Relaxed point defects in YAsTe (Pnma)

Each is one defect in a periodic cell, named by the atoms that it adds and removes. Nearby atoms may have rearranged, and its site needn't be the most stable one. Unless it was free, the lattice is the bulk crystal's, which may come from another functional.

One Te vacancy (As16Te15Y16, charge +2), relaxed in r2SCAN:
47
Lattice="-7.559 -8.1179 0 7.559 -8.1179 0 -7.559 0 9.9601" pbc="T T T"
As -3.121 -11.232 0.368
As 4.44 -11.114 0.362
As -3.089 -7.117 0.375
As 4.544 -7.111 0.406
Te -0.644 -9.091 1.389
Te -0.639 -5.141 1.379
Te -0.64 -13.201 1.5
Te -0.643 -1.031 1.493
Y -5.833 -11.187 1.569
Y 1.723 -11.176 1.581
Y -5.833 -7.118 1.592
Y 1.822 -7.127 1.681
Y -2.006 -15.219 3.441
Y -2.02 -11.152 3.388
Y -2.041 -7.101 3.397
Y -2.012 -3.048 3.386
Te -4.411 -13.174 3.52
Te 3.168 -9.158 3.526
Te -4.414 -9.141 3.469
Te -4.398 -5.07 3.467
As -6.836 -11.153 4.594
As 0.732 -11.137 4.599
As 0.736 -7.086 4.594
As -6.806 -7.09 4.671
As -8.251 -9.131 5.433
As -0.721 -9.131 5.369
As -8.265 -5.102 5.435
As -0.72 -5.101 5.361
Te -3.12 -11.146 6.436
Te -3.122 -3.049 6.441
Y -5.445 -9.211 6.484
Te -10.665 -7.1 6.491
Te -3.157 -7.099 6.471
Y -5.437 -4.987 6.494
Y -5.535 -13.195 6.556
Y -5.536 -1.014 6.561
Y -9.435 -9.204 8.389
Y -1.728 -9.092 8.391
Y -1.727 -5.076 8.392
Y -9.431 -4.968 8.384
Te -6.903 -15.207 8.475
Te -6.928 -11.093 8.471
Te -6.937 -3.087 8.471
As -4.535 -9.005 9.529
As -4.523 -5.164 9.533
As -4.566 -13.152 9.558
As -12.118 -9.127 9.559

One Te vacancy (As16Te15Y16, charge +1, atomic moments summing to 0.5 μB), relaxed in r2SCAN:
47
Lattice="-7.559 -8.1179 0 7.559 -8.1179 0 -7.559 0 9.9601" pbc="T T T"
As -3.115 -11.202 0.367
As 4.45 -11.138 0.362
As -3.06 -7.111 0.371
As 4.513 -7.112 0.389
Te -0.636 -9.105 1.41
Te -0.617 -5.138 1.394
Te -0.633 -13.198 1.493
Te -0.634 -1.036 1.493
Y -5.811 -11.195 1.567
Y 1.736 -11.166 1.569
Y -5.819 -7.122 1.583
Y 1.797 -7.122 1.628
Y -2.008 -15.221 3.428
Y -2.015 -11.153 3.391
Y -2.032 -7.102 3.398
Y -2.014 -3.057 3.383
Te -4.408 -13.187 3.516
Te 3.17 -9.151 3.511
Te -4.412 -9.138 3.49
Te -4.402 -5.074 3.474
As -6.84 -11.146 4.587
As 0.731 -11.148 4.601
As 0.734 -7.089 4.59
As -6.811 -7.082 4.652
As -8.24 -9.122 5.425
As -0.721 -9.138 5.373
As -8.27 -5.091 5.424
As -0.715 -5.093 5.364
Te -3.136 -11.146 6.442
Te -3.138 -3.051 6.449
Y -5.475 -9.155 6.531
Te -10.675 -7.099 6.491
Te -3.139 -7.101 6.463
Y -5.466 -5.035 6.538
Y -5.536 -13.183 6.552
Y -5.535 -1.017 6.562
Y -9.399 -9.183 8.395
Y -1.749 -9.104 8.396
Y -1.749 -5.067 8.396
Y -9.397 -4.984 8.392
Te -6.918 -15.205 8.468
Te -6.931 -11.102 8.477
Te -6.931 -3.081 8.484
As -4.57 -8.989 9.52
As -4.568 -5.191 9.523
As -4.541 -13.16 9.557
As -12.092 -9.126 9.559

One interstitial Y atom (As16Te16Y17, charge +3), loosely relaxed in r2SCAN:
49
Lattice="-7.559 -8.1179 0 7.559 -8.1179 0 -7.559 0 9.9601" pbc="T T T"
As -3.042 -11.536 0.236
As -3.019 -6.765 0.196
As 4.544 -7.185 0.354
As -3 -2.999 0.356
Y -3.191 -9.145 1.299
Te -0.664 -13.168 1.484
Y -5.908 -7.007 1.523
Te -0.676 -5.127 1.481
Y 1.653 -3.183 1.515
Te -0.613 -1.028 1.456
Y 1.829 -11.191 1.595
Te -0.436 -9.156 1.565
Y 1.826 -7.119 1.589
Y -2.018 -15.235 3.39
Y -2.022 -3.032 3.392
Te -4.395 -13.188 3.479
Te 3.199 -9.137 3.47
Te -4.399 -5.085 3.484
Y -1.941 -11.298 3.576
Y -1.946 -6.979 3.571
Te -4.562 -9.12 3.674
As -6.832 -11.164 4.578
As 0.778 -11.159 4.589
As -6.821 -7.073 4.58
As 0.778 -7.076 4.588
As -8.257 -9.146 5.339
As -0.693 -9.149 5.374
As -8.232 -5.097 5.391
As -0.678 -5.08 5.391
Te -10.667 -7.059 6.421
Te -3.102 -3.068 6.434
Y -5.491 -1.007 6.417
Y -5.476 -13.156 6.527
Te -3.135 -11.123 6.458
Te -3.131 -7.131 6.458
Y -5.471 -5.093 6.526
Y -5.549 -9.127 6.64
Y -9.253 -9.101 8.21
Y -1.705 -5.121 8.317
Y -9.245 -4.972 8.298
Te -6.876 -15.21 8.416
Y -1.7 -9.115 8.352
Te -6.846 -3.018 8.438
Te -6.932 -11.161 8.488
Te -6.928 -7.074 8.487
As -12.378 -9.068 9.214
As -4.542 -13.021 9.505
As -4.545 -5.245 9.506
As -4.466 -9.133 9.56

One interstitial Y atom (As16Te16Y17, charge +2, atomic moments summing to 0.6 μB), loosely relaxed in r2SCAN:
49
Lattice="-7.559 -8.1179 0 7.559 -8.1179 0 -7.559 0 9.9601" pbc="T T T"
As -3.038 -11.606 0.317
As -3.016 -6.703 0.272
As 4.549 -7.191 0.36
As -2.999 -2.989 0.363
Y -3.192 -9.166 1.232
Te -0.601 -13.199 1.494
Y -5.88 -7.025 1.504
Te -0.621 -5.099 1.486
Y 1.677 -3.164 1.508
Te -0.602 -1.028 1.457
Y 1.826 -11.192 1.596
Te -0.424 -9.152 1.55
Y 1.825 -7.114 1.591
Y -2.014 -15.24 3.388
Y -2.014 -3.027 3.392
Te -4.4 -13.186 3.493
Y -1.941 -11.296 3.54
Te 3.193 -9.137 3.476
Y -1.951 -6.982 3.534
Te -4.396 -5.08 3.492
Te -4.547 -9.122 3.655
As -6.831 -11.16 4.576
As 0.765 -11.159 4.592
As -6.824 -7.077 4.579
As 0.767 -7.067 4.585
As -8.256 -9.146 5.345
As -0.708 -9.146 5.36
As -8.248 -5.098 5.387
As -0.686 -5.078 5.385
Te -3.14 -11.124 6.443
Te -10.673 -7.062 6.419
Te -3.143 -7.132 6.448
Te -3.119 -3.066 6.432
Y -5.525 -0.998 6.437
Y -5.494 -13.156 6.539
Y -5.488 -5.093 6.532
Y -5.548 -9.133 6.634
Y -9.275 -9.103 8.219
Y -1.696 -9.116 8.347
Y -1.721 -5.117 8.324
Y -9.261 -4.977 8.313
Te -6.923 -15.183 8.411
Te -6.877 -3.033 8.432
Te -6.946 -11.157 8.49
Te -6.936 -7.083 8.484
As -12.285 -9.059 9.163
As -4.536 -13.018 9.524
As -4.542 -5.256 9.522
As -4.464 -9.134 9.564

One interstitial As atom (As17Te16Y16, charge +1), relaxed in r2SCAN:
49
Lattice="-7.559 -8.1179 0 7.559 -8.1179 0 -7.559 0 9.9601" pbc="T T T"
As -3.026 -11.202 0.349
As 4.499 -7.147 0.333
As -3.066 -7.122 0.403
As -3.083 -3.041 0.385
Te -0.702 -13.234 1.298
Te -0.625 -1.114 1.406
Y 1.735 -11.206 1.518
Te -0.611 -9.151 1.464
Y -5.793 -7.211 1.546
Y 1.766 -7.129 1.533
Te -0.572 -5.099 1.481
Y -5.741 -11.212 1.581
Y -2.08 -15.364 3.276
Y -1.953 -11.175 3.392
Y -2.013 -7.102 3.368
Te -4.358 -5.09 3.435
Y -2.022 -3.102 3.35
Te -4.327 -13.228 3.484
Te -4.293 -9.233 3.471
Te 3.124 -9.183 3.463
As -7.547 -5.462 4.262
As -6.733 -7.662 4.406
As -6.801 -11.244 4.563
As 0.758 -7.006 4.587
As 0.723 -10.782 4.697
As -8.309 -9.353 5.323
As -0.705 -5.085 5.346
As -0.71 -8.906 5.421
As -8.267 -4.215 6.048
Te -3.168 -7.106 6.424
Te -10.577 -7.028 6.432
Te -3.144 -3.011 6.436
Te -3.259 -11.118 6.519
Y -5.422 -5.084 6.485
Y -5.505 -13.205 6.561
Y -5.552 -9.166 6.579
Y -5.427 -0.891 6.599
Y -1.758 -5.058 8.3
Y -9.292 -9.104 8.385
Y -1.729 -9.089 8.378
Te -6.926 -7.051 8.395
Te -6.919 -15.185 8.484
Te -6.934 -11.163 8.462
Y -9.342 -5.023 8.548
Te -6.805 -2.982 8.521
As -4.513 -9.13 9.53
As -4.494 -5.079 9.532
As -4.538 -13.194 9.578
As -12.043 -9.133 9.559

One interstitial As atom (As17Te16Y16, charge +3), loosely relaxed in r2SCAN:
49
Lattice="-7.559 -8.1179 0 7.559 -8.1179 0 -7.559 0 9.9601" pbc="T T T"
As -2.611 -3.138 0.303
As -3.097 -11.175 0.382
As -3.015 -7.212 0.381
As 4.522 -7.016 0.361
Y 2.345 -11.154 1.097
Te -0.745 -13.267 1.516
Te -0.791 -9.083 1.503
Y -5.787 -7.121 1.533
Y 1.77 -7.131 1.524
Te -0.64 -5.093 1.482
Te -0.632 -1.025 1.468
Y -5.835 -11.175 1.572
As 0.291 -11.165 2.727
Y -2.121 -15.305 3.408
Te 3.095 -9.187 3.427
Y -2.122 -7.02 3.428
Te -4.477 -5.017 3.426
Y -2.014 -3.04 3.423
Te -4.538 -13.261 3.497
Te -4.543 -9.072 3.509
Y -2.404 -11.155 3.597
As -6.835 -11.149 4.591
As -6.897 -7.11 4.588
As 0.644 -7.074 4.593
As 0.351 -11.177 5.131
As -8.291 -9.167 5.363
As -8.516 -5.248 5.44
As -0.734 -5.068 5.377
As -0.959 -9.016 5.457
Te -10.705 -7.122 6.429
Te -3.124 -7.093 6.437
Te -3.175 -3.045 6.418
Y -5.489 -5.143 6.513
Y -5.513 -0.956 6.513
Y -5.533 -13.187 6.551
Te -3.213 -11.152 6.554
Y -5.547 -9.129 6.551
Y -9.32 -9.154 8.32
Y -9.212 -5.108 8.329
Y -1.754 -5.015 8.33
Y -1.676 -9.071 8.369
Te -6.864 -3.027 8.388
Te -6.877 -15.163 8.486
Te -6.924 -11.146 8.47
Te -6.912 -7.14 8.478
As -12.078 -9.151 9.532
As -4.347 -8.962 9.467
As -11.863 -5.192 9.475
As -4.521 -5.03 9.53

One interstitial As atom (As17Te16Y16, charge -1), relaxed in r2SCAN:
49
Lattice="-7.559 -8.1179 0 7.559 -8.1179 0 -7.559 0 9.9601" pbc="T T T"
As 4.523 -7.223 0.356
As -3.052 -3.023 0.42
As -3.098 -6.884 0.517
As -3.142 -10.353 1.092
Te -0.745 -13.087 1.506
Y -5.836 -11.09 1.548
Te -0.59 -5.077 1.506
Te -0.634 -0.968 1.495
Y 1.733 -11.133 1.635
Te -0.434 -9.02 1.612
Y 1.834 -7.101 1.668
Y -5.908 -6.968 1.681
Y -1.99 -3.012 3.335
Y -2.025 -15.176 3.447
Y -2.025 -7.05 3.441
Te -4.39 -13.116 3.505
Te 3.191 -9.108 3.546
Y -1.991 -11.049 3.577
Te -4.551 -9.024 3.643
Te -4.426 -5.013 3.557
As -6.843 -11.125 4.595
As -6.857 -7.079 4.642
As 0.772 -7.069 4.621
As 0.744 -11.123 4.65
As -0.694 -5.089 5.349
As -8.326 -9.159 5.386
As -0.674 -9.086 5.431
As -8.279 -5.057 5.428
Te -3.049 -3.041 6.241
Te -3.183 -7.155 6.434
Te -3.199 -11.143 6.509
Te -10.721 -7.099 6.529
Y -5.533 -13.173 6.582
Y -5.618 -9.136 6.621
Y -5.568 -5.123 6.593
Y -5.49 -1.043 6.59
Y -1.661 -5.215 8.252
Y -1.756 -9.138 8.389
Y -9.349 -5.038 8.421
Te -6.882 -15.227 8.497
Te -6.981 -11.164 8.511
Y -9.439 -9.205 8.525
Te -7.124 -7.197 8.493
Te -7.001 -3.029 8.492
As -11.144 -11.614 9.17
As -4.712 -5.553 9.437
As -4.556 -13.093 9.637
As -4.502 -9.171 9.601
As -12.116 -8.774 9.793

One interstitial As atom (As17Te16Y16, charge +2, atomic moments summing to 0.7 μB), loosely relaxed in r2SCAN:
49
Lattice="-7.559 -8.1179 0 7.559 -8.1179 0 -7.559 0 9.9601" pbc="T T T"
As -2.691 -3.053 0.294
As -3.09 -11.176 0.394
As -3.024 -7.164 0.372
As 4.537 -7.059 0.366
Y 2.263 -11.183 1.158
Te -0.768 -13.371 1.429
Te -0.768 -8.982 1.437
Y -5.79 -7.116 1.52
Y 1.774 -7.138 1.518
Te -0.637 -5.089 1.475
Te -0.638 -1.033 1.475
Y -5.84 -11.185 1.564
As 0.123 -11.164 2.712
Y -2.104 -15.297 3.418
Te 3.112 -9.181 3.439
Y -2.101 -7.028 3.43
Te -4.46 -5.032 3.436
Y -2.019 -3.044 3.414
Te -4.546 -13.272 3.495
Te -4.545 -9.064 3.498
Y -2.427 -11.17 3.597
As -6.845 -11.15 4.585
As -6.887 -7.082 4.596
As 0.669 -7.102 4.599
As 0.528 -11.149 5.078
As -8.294 -9.154 5.366
As -0.73 -5.088 5.374
As -0.893 -9.076 5.461
As -8.449 -5.174 5.455
Te -10.701 -7.102 6.437
Te -3.148 -7.097 6.437
Te -3.156 -3.047 6.427
Te -3.207 -11.157 6.549
Y -5.549 -9.138 6.549
Y -5.492 -5.123 6.545
Y -5.483 -0.966 6.548
Y -5.539 -13.186 6.553
Y -9.318 -9.138 8.327
Y -1.759 -5.039 8.331
Y -1.673 -9.071 8.351
Y -9.222 -5.091 8.356
Te -6.864 -3.025 8.441
Te -6.888 -15.173 8.472
Te -6.94 -11.15 8.47
Te -6.904 -7.132 8.467
As -12.066 -9.14 9.543
As -4.36 -9.031 9.474
As -11.921 -5.176 9.469
As -4.508 -5.046 9.541

One interstitial Te atom (As16Te17Y16, charge +2), relaxed in r2SCAN:
49
Lattice="-7.559 -8.1179 0 7.559 -8.1179 0 -7.559 0 9.9601" pbc="T T T"
As -2.355 -12.581 0.041
As 4.438 -7.338 0.363
As -3.158 -6.905 0.382
As -3.085 -3.026 0.421
Te -3.378 -10.466 0.879
Te -0.734 -5.101 1.496
Te -0.704 -0.93 1.535
Y 1.736 -11.092 1.631
Te -0.506 -9.028 1.57
Y 1.778 -7.106 1.642
Y 1.445 -3.058 1.639
Y -5.869 -7.019 1.669
Te -0.632 -13.109 1.906
Y -2.077 -7.072 3.421
Y -2.079 -2.995 3.422
Y -2.122 -15.21 3.52
Te -4.428 -13.096 3.495
Y -2.054 -10.991 3.648
Te 3.135 -9.113 3.559
Te -4.586 -9.049 3.584
Te -4.462 -5.007 3.57
As 0.833 -7.073 4.531
As -6.805 -11.041 4.564
As 0.714 -11.093 4.669
As -6.901 -7.036 4.653
As -0.544 -5.048 5.09
As -8.341 -9.093 5.416
As -0.686 -9.066 5.423
As -8.329 -5.018 5.484
Te -3.306 -7.249 6.356
Y -5.495 -13.132 6.525
Te -3.191 -11.105 6.529
Te -10.7 -7.038 6.519
Te -3.21 -2.947 6.536
Y -5.643 -9.155 6.649
Y -5.57 -5.056 6.592
Y -5.531 -0.966 6.559
Y -1.628 -5.242 7.582
Y -1.758 -9.145 8.404
Y -9.315 -4.975 8.422
Te -6.933 -15.158 8.495
Te -7.023 -11.2 8.488
Y -9.316 -9.005 8.467
Te -6.962 -7.047 8.526
Te -6.902 -2.991 8.525
As -12.343 -8.6 9.469
As -4.577 -13.055 9.589
As -4.559 -9.238 9.576
As -4.536 -5.445 9.58

One interstitial Te atom (As16Te17Y16, charge +4), loosely relaxed in r2SCAN:
49
Lattice="-7.559 -8.1179 0 7.559 -8.1179 0 -7.559 0 9.9601" pbc="T T T"
As 4.544 -7.15 0.442
As -2.968 -11.395 0.478
Te -2.8 -7.182 0.539
As -2.978 -2.896 0.498
Te -0.59 -13.238 1.507
Te -0.593 -1.056 1.514
Te -0.6 -9.207 1.584
Te -0.605 -5.114 1.589
Y -5.792 -11.271 1.711
Y 1.782 -11.166 1.686
Y -5.806 -7.157 1.742
Y 1.772 -7.17 1.653
Y -1.976 -15.259 3.417
Y -2.013 -11.231 3.478
Y -2.011 -3.058 3.467
Te -4.372 -13.272 3.551
Te -4.375 -9.189 3.569
Te 3.184 -9.149 3.564
Y -1.976 -7.144 3.609
Te -4.383 -5.107 3.563
As -6.82 -11.187 4.641
As 0.753 -11.176 4.628
As -6.785 -7.129 4.648
As 0.784 -7.117 4.648
As -8.222 -9.179 5.413
As -0.681 -9.226 5.426
As -8.24 -5.162 5.433
As -0.69 -5.104 5.437
Y -5.462 -13.19 6.485
Te -3.095 -11.231 6.49
Te -10.488 -7.102 6.521
Te -3.146 -7.137 6.525
Te -3.095 -3.039 6.483
Y -5.486 -1.083 6.49
Y -5.477 -9.167 6.602
Y -5.483 -5.11 6.603
Te 0.194 -7.146 8.274
Y -1.849 -9.252 8.406
Y -9.153 -9.243 8.419
Y -1.841 -5.011 8.402
Te -6.793 -11.257 8.52
Te -6.862 -7.125 8.546
Y -9.164 -4.998 8.466
Te -6.783 -2.988 8.523
As -12.487 -7.155 8.69
As -4.433 -12.947 9.704
As -12.051 -9.481 9.694
As -4.491 -9.107 9.661
As -4.499 -5.165 9.659

One interstitial Te atom (As16Te17Y16, charge -2), loosely relaxed in r2SCAN:
49
Lattice="-7.559 -8.1179 0 7.559 -8.1179 0 -7.559 0 9.9601" pbc="T T T"
As -3.097 -7.023 0.249
As -3.098 -11.325 0.253
As 4.547 -7.164 0.322
As -3.009 -3.013 0.333
Te -0.752 -1.049 1.345
Te -0.568 -13.292 1.423
Te -0.404 -9.168 1.398
Te -0.59 -5.055 1.41
Y -5.772 -11.203 1.544
Y 1.847 -11.233 1.532
Y -5.742 -7.194 1.497
Y 1.842 -7.109 1.542
Te -3.547 -9.171 2.662
Y -1.765 -11.274 3.348
Y -1.777 -7.041 3.348
Y -2 -15.213 3.404
Te -4.302 -13.186 3.436
Te -4.33 -5.146 3.431
Y -1.97 -3.047 3.443
Te 3.209 -9.162 3.451
Te -5.945 -9.166 3.901
As 0.838 -11.116 4.618
As 0.846 -7.207 4.6
As -7.078 -11.638 4.715
As -7.064 -6.733 4.726
As -0.593 -9.159 5.332
As -8.27 -8.969 5.359
As -0.741 -5.45 5.464
As -8.322 -4.777 5.49
Te -3.304 -11.047 6.353
Te -3.34 -7.242 6.369
Te -10.712 -7.042 6.441
Te -3.108 -3.087 6.421
Y -5.54 -13.203 6.505
Y -5.439 -1.033 6.531
Y -5.526 -5.075 6.554
Y -5.71 -9.16 6.772
Y -9.312 -9.112 8.339
Y -1.775 -9.125 8.267
Y -1.779 -5.191 8.291
Y -9.35 -4.944 8.303
Te -6.901 -15.262 8.455
Te -7.008 -11.228 8.521
Te -7.004 -7.03 8.515
Te -6.898 -2.992 8.466
As -4.486 -13.133 9.453
As -12.049 -9.146 9.454
As -4.454 -9.133 9.549
As -4.507 -5.156 9.473

One interstitial Te atom (As16Te17Y16, charge -4), loosely relaxed in r2SCAN:
49
Lattice="-7.559 -8.1179 0 7.559 -8.1179 0 -7.559 0 9.9601" pbc="T T T"
As -3.345 -10.694 0.152
As 4.379 -7.294 0.306
As -3.021 -6.943 0.327
As -3.037 -3.058 0.364
Te -0.996 -11.853 1.241
Y -5.692 -11.203 1.462
Te -0.54 -8.826 1.539
Y 1.833 -7.003 1.539
Te -0.621 -5.026 1.491
Te -0.581 -1.218 1.488
Te -0.641 -14.392 1.566
Y 1.82 -11.083 1.579
Y -5.54 -7.211 1.612
Y -2.056 -3.056 3.433
Te -4.309 -13.111 3.504
Te -4.356 -9.127 3.535
Te 3.092 -9.139 3.539
Y -2.003 -7.001 3.485
Te -4.394 -5.068 3.495
Y -2.148 -15.393 3.757
Y -1.958 -10.927 3.785
As -6.846 -11.136 4.558
As -6.831 -7.257 4.644
As 0.669 -6.928 4.593
As 0.646 -11.312 4.66
As -0.618 -8.854 5.422
As -8.178 -5.168 5.386
As -0.733 -4.944 5.396
As -8.267 -9.204 5.451
Te -3.219 -2.998 6.435
Y -5.557 -13.136 6.519
Te -3.211 -7.038 6.464
Y -5.588 -0.951 6.514
Te -3.183 -11.147 6.575
Y -5.509 -9.125 6.572
Te -10.802 -7.045 6.573
Y -5.553 -5.09 6.588
Y -1.749 -9.054 8.345
Te -7.049 -15.089 8.356
Te -6.959 -11.119 8.36
Y -9.35 -9.079 8.405
Y -9.268 -5.02 8.395
Y -1.852 -4.96 8.431
Te -6.987 -7.113 8.484
Te -6.93 -2.987 8.475
As -12.174 -8.812 9.413
As -4.562 -9.28 9.492
As -4.389 -5.268 9.546
As -4.554 -13.131 9.561

One interstitial Te atom (As16Te17Y16, charge +1, atomic moments summing to 0.6 μB), loosely relaxed in r2SCAN:
49
Lattice="-7.559 -8.1179 0 7.559 -8.1179 0 -7.559 0 9.9601" pbc="T T T"
As 4.225 -7.293 0.116
Te -3.233 -11.021 0.324
As -3.034 -6.966 0.349
As -3.049 -3.009 0.326
As -2.222 -13.433 1.111
Te -0.639 -9.09 1.518
Te -0.7 -5.016 1.497
Te -0.713 -0.866 1.509
Y -6.008 -11.091 1.609
Y 1.913 -10.968 1.591
Y -5.697 -7.123 1.602
Y 1.68 -7.082 1.61
Te -0.012 -13.056 2.083
Y -2.053 -7.053 3.406
Y -2.05 -2.93 3.435
Y -2.051 -15.072 3.517
Y -2.036 -11.112 3.486
Te -4.445 -9.118 3.498
Te 3.156 -8.987 3.532
Te -4.368 -4.988 3.507
Te -4.598 -13.09 3.554
As -6.873 -11.124 4.626
As 0.687 -6.987 4.622
As 0.671 -10.983 4.668
As -6.907 -7.094 4.671
As -8.325 -9.092 5.437
As -0.768 -9.04 5.418
As -0.768 -5.024 5.37
As -8.328 -4.993 5.452
Te -3.185 -11.13 6.444
Te -3.235 -7.09 6.358
Te -3.23 -2.921 6.449
Y -5.591 -9.151 6.549
Te -10.739 -6.975 6.483
Y -5.566 -4.985 6.478
Y -5.614 -13.117 6.617
Y -5.581 -0.858 6.588
Y -1.949 -5.07 8.227
Y -1.798 -9.073 8.323
Y -9.33 -8.999 8.352
Y -9.313 -4.955 8.381
Te -7.073 -15.077 8.539
Te -7.094 -11.147 8.534
Te -6.9 -7.006 8.462
Te -6.918 -2.942 8.496
As -4.646 -9.34 9.42
As -4.869 -5.218 9.423
As -12.147 -8.765 9.471
As -4.487 -13.108 9.57

One interstitial Te atom (As16Te17Y16, charge +3, atomic moments summing to 0.6 μB), loosely relaxed in r2SCAN:
49
Lattice="-7.559 -8.1179 0 7.559 -8.1179 0 -7.559 0 9.9601" pbc="T T T"
As 4.553 -7.147 0.443
As -2.965 -11.389 0.489
Te -2.83 -7.178 0.548
As -2.951 -2.884 0.51
Te -0.578 -13.272 1.488
Te -0.568 -1.031 1.507
Te -0.573 -9.23 1.579
Y 1.783 -7.168 1.639
Te -0.591 -5.1 1.566
Y -5.767 -11.252 1.693
Y 1.807 -11.189 1.704
Y -5.767 -7.165 1.847
Y -1.973 -15.261 3.451
Te -4.366 -13.269 3.548
Y -1.98 -11.258 3.462
Y -1.979 -3.034 3.461
Te -4.337 -9.211 3.592
Te 3.199 -9.147 3.568
Y -1.946 -7.146 3.584
Te -4.338 -5.097 3.597
As -6.773 -11.163 4.627
As 0.768 -11.214 4.623
As 0.833 -7.123 4.597
As -6.809 -7.134 4.687
As -0.65 -9.271 5.377
As -8.239 -9.17 5.428
As -8.247 -5.158 5.439
As -0.624 -5.063 5.38
Y -5.422 -13.245 6.529
Te -3.094 -11.237 6.483
Te -10.527 -7.133 6.53
Te -3.18 -7.139 6.514
Te -3.087 -3.042 6.488
Y -5.454 -1.048 6.515
Y -5.489 -9.184 6.616
Y -5.49 -5.097 6.615
Te 0.059 -7.148 7.898
Y -1.87 -9.258 8.408
Y -9.171 -9.233 8.423
Y -9.183 -5.013 8.446
Y -1.853 -5.008 8.405
Te -6.802 -11.283 8.526
Te -6.871 -7.127 8.547
Te -6.804 -2.979 8.526
As -12.855 -7.1 8.95
As -4.416 -12.948 9.71
As -12.01 -9.411 9.694
As -4.481 -9.125 9.674
As -4.49 -5.148 9.662

One interstitial Te atom (As16Te17Y16, charge -1, atomic moments summing to 0.6 μB), loosely relaxed in r2SCAN:
49
Lattice="-7.559 -8.1179 0 7.559 -8.1179 0 -7.559 0 9.9601" pbc="T T T"
As -3.081 -11.319 0.234
As -3.083 -7.011 0.237
As 4.542 -7.162 0.33
As -3.015 -3.019 0.329
Te -0.569 -13.294 1.431
Te -0.456 -9.167 1.41
Te -0.588 -5.045 1.419
Te -0.737 -1.046 1.364
Y -5.755 -11.199 1.482
Y 1.826 -11.234 1.536
Y -5.749 -7.182 1.476
Y 1.824 -7.112 1.541
Te -3.527 -9.169 2.663
Y -2.017 -15.217 3.403
Te -4.34 -13.171 3.427
Y -1.774 -11.301 3.385
Y -1.786 -7.011 3.368
Te -4.355 -5.151 3.432
Y -2.006 -3.058 3.412
Te 3.19 -9.16 3.454
Te -5.861 -9.172 3.889
As 0.833 -11.127 4.621
As 0.842 -7.183 4.607
As -7.05 -11.59 4.705
As -7.046 -6.798 4.725
As -0.596 -9.153 5.339
As -8.32 -9.04 5.398
As -0.746 -5.415 5.481
As -8.312 -4.819 5.494
Te -3.292 -11.05 6.356
Te -3.321 -7.234 6.369
Te -10.693 -7.048 6.424
Te -3.099 -3.088 6.408
Y -5.52 -13.202 6.529
Y -5.439 -1.032 6.523
Y -5.519 -5.083 6.553
Y -5.695 -9.141 6.785
Y -9.311 -9.111 8.338
Y -1.771 -9.12 8.274
Y -1.773 -5.189 8.294
Y -9.345 -4.945 8.301
Te -6.892 -15.26 8.454
Te -7.004 -11.231 8.509
Te -6.996 -7.026 8.524
Te -6.899 -2.992 8.451
As -12.06 -9.137 9.439
As -4.502 -13.131 9.464
As -4.505 -5.147 9.462
As -4.464 -9.133 9.559

One interstitial Te atom (As16Te17Y16, charge -3, atomic moments summing to 0.6 μB), relaxed in r2SCAN:
49
Lattice="-7.559 -8.1179 0 7.559 -8.1179 0 -7.559 0 9.9601" pbc="T T T"
As -3.213 -10.968 0.188
As 4.356 -7.291 0.273
As -3.037 -7.025 0.337
As -2.993 -3.107 0.368
Te -0.738 -14.122 1.152
Te -0.604 -8.722 1.425
Y -5.724 -11.172 1.469
Y -5.675 -7.215 1.549
Y 1.837 -7.004 1.527
Te -0.616 -5.037 1.497
Te -0.591 -1.156 1.497
Y 1.954 -11.063 1.596
Te -0.857 -11.573 1.747
Y -2.04 -3.046 3.422
Y -2.044 -15.298 3.529
Te -4.332 -13.122 3.487
Te -4.387 -9.121 3.497
Te 3.17 -9.077 3.519
Y -2.04 -7.022 3.476
Te -4.426 -5.075 3.49
Y -2.151 -10.992 4.196
As -6.849 -11.156 4.569
As -6.901 -7.211 4.583
As 0.678 -6.95 4.57
As 0.687 -11.124 4.7
As -8.291 -9.183 5.386
As -8.136 -5.04 5.41
As -0.739 -4.996 5.375
As -0.573 -8.932 5.465
Te -3.183 -3.026 6.424
Te -3.219 -7.117 6.45
Te -10.728 -7.035 6.473
Y -5.528 -5.079 6.544
Y -5.488 -0.974 6.522
Y -5.586 -13.191 6.552
Y -5.607 -9.14 6.574
Te -3.374 -11.173 6.804
Te -6.973 -15.22 8.335
Y -1.82 -5.1 8.307
Y -9.344 -9.095 8.36
Y -1.743 -9.1 8.378
Y -9.256 -5.052 8.396
Te -7.057 -11.185 8.462
Te -6.954 -7.094 8.459
Te -6.923 -2.994 8.462
As -12.114 -8.926 9.446
As -4.566 -9.257 9.513
As -4.434 -5.127 9.478
As -4.543 -13.184 9.571

Y in place of one As atom (As15Te16Y17, charge +2), loosely relaxed in r2SCAN:
48
Lattice="-7.559 -8.1179 0 7.559 -8.1179 0 -7.559 0 9.9601" pbc="T T T"
As -2.945 -7.116 0.309
As -3.034 -11.212 0.417
As 4.487 -7.112 0.418
As -3.033 -3.01 0.418
Y -5.703 -7.109 1.12
Te -0.667 -9.153 1.465
Te -0.663 -5.071 1.47
Te -0.608 -13.296 1.604
Y -5.829 -11.186 1.571
Y 1.716 -11.16 1.569
Y 1.706 -7.125 1.588
Te -0.562 -0.909 1.65
Y -2.022 -11.153 3.439
Te -4.462 -9.112 3.4
Y -2.026 -7.097 3.384
Te -4.471 -5.099 3.421
Y -2.011 -3.048 3.438
Y -2.228 -15.221 3.473
Te -4.454 -13.169 3.506
Te 3.104 -9.157 3.505
Y -6.416 -7.121 4.401
As -6.861 -11.195 4.622
As 0.688 -11.112 4.615
As 0.693 -7.09 4.576
As -8.132 -9.163 5.416
As -0.76 -9.104 5.381
As -8.117 -5.056 5.404
As -0.752 -5.116 5.381
Te -3.144 -11.174 6.442
Te -3.406 -7.111 6.365
Te -3.165 -3.041 6.443
Y -5.521 -13.221 6.541
Te -10.727 -7.102 6.456
Y -5.528 -0.993 6.536
Y -5.527 -9.413 6.786
Y -5.544 -4.809 6.781
Y -9.269 -9.139 8.304
Y -9.265 -5.042 8.311
Te -7.016 -15.212 8.358
Y -1.829 -9.095 8.353
Te -6.9 -7.099 8.401
Y -1.833 -5.087 8.356
Te -6.991 -11.278 8.567
Te -6.992 -2.904 8.576
As -4.412 -13.122 9.501
As -11.977 -9.175 9.489
As -4.519 -9.115 9.627
As -4.522 -5.067 9.631
